CuIn3Sb2Se2 (P-4m2)

This crystal was derived from CuIn3Sb2Te2 (P-4m2; itself a constructed crystal) by replacing Te by Se.

We optimised the atoms and lattice with plane-wave r2SCAN in VASP, keeping the symmetry. We then ran the hybrid HSE06 (VASP) on the result. For comparison we relaxed it with PBEsol (VASP) and the machine-learned potential PET-OMAD-S.

Computing times, on virtual CPUs of a shared Intel Xeon server
Method | k-points | One run
r2SCAN (VASP) | 6×6×2 | not given
r2SCAN (GPAW) | 6×6×2 | 4.8 min on 8 CPUs
PBEsol (VASP) | 6×6×2 | not given
HSE06 (VASP) | 5×5×2 | not given
PBE0 (PySCF) | 3×3×1 | not given
PET-OMAD-S | n/a | under 1 s on 1 CPU
One run is the wall time to compute the 8-atom cell from scratch, at fixed geometry with those k-points, plus any analysis of its bands, orbitals and charges, which differs between methods. Semilocal runs correct the energies, forces and stresses of HSE06 (VASP) for a coarse k-mesh, and a single run's time leaves them out.

Spin-orbit coupling is left out of the properties listed below, though the crystal holds Sb. The HSE06 k-mesh is coarse, which can put its gap about 0.1 eV off. A review of the runs doubts the band gap from PBE0 (PySCF), as the run may have ended in a false, metastable or unconverged electronic or spin state.

Tetragonal, P-4m2 (No. 115), with a = 4.452 Å, c = 11.980 Å
Cu 1a (0, 0, 0)
In 1d (0, 0, 1/2), 2f (1/2, 1/2, 0.2169)
Sb 2g (0, 1/2, 0.3581)
Se 2g (1/2, 0, 0.0917)

Cu has 4 Se at 2.48 Å.

Method | Band gap (eV) | Formation energy (eV/atom) | Volume per atom (Å³) | Bulk modulus (GPa)
r2SCAN | 0.00 | −0.352 | 29.68 | n/a
HSE06 | 0.19 | n/a | n/a | n/a
PBEsol | 0.00 | −0.193 | 29.11 | n/a
PET-OMAD-S | n/a | −0.202 | 28.98 | 49

It has no band gap in r2SCAN.

At 0 K, PET-OMAD-S finds no imaginary vibration in a supercell of 32 atoms.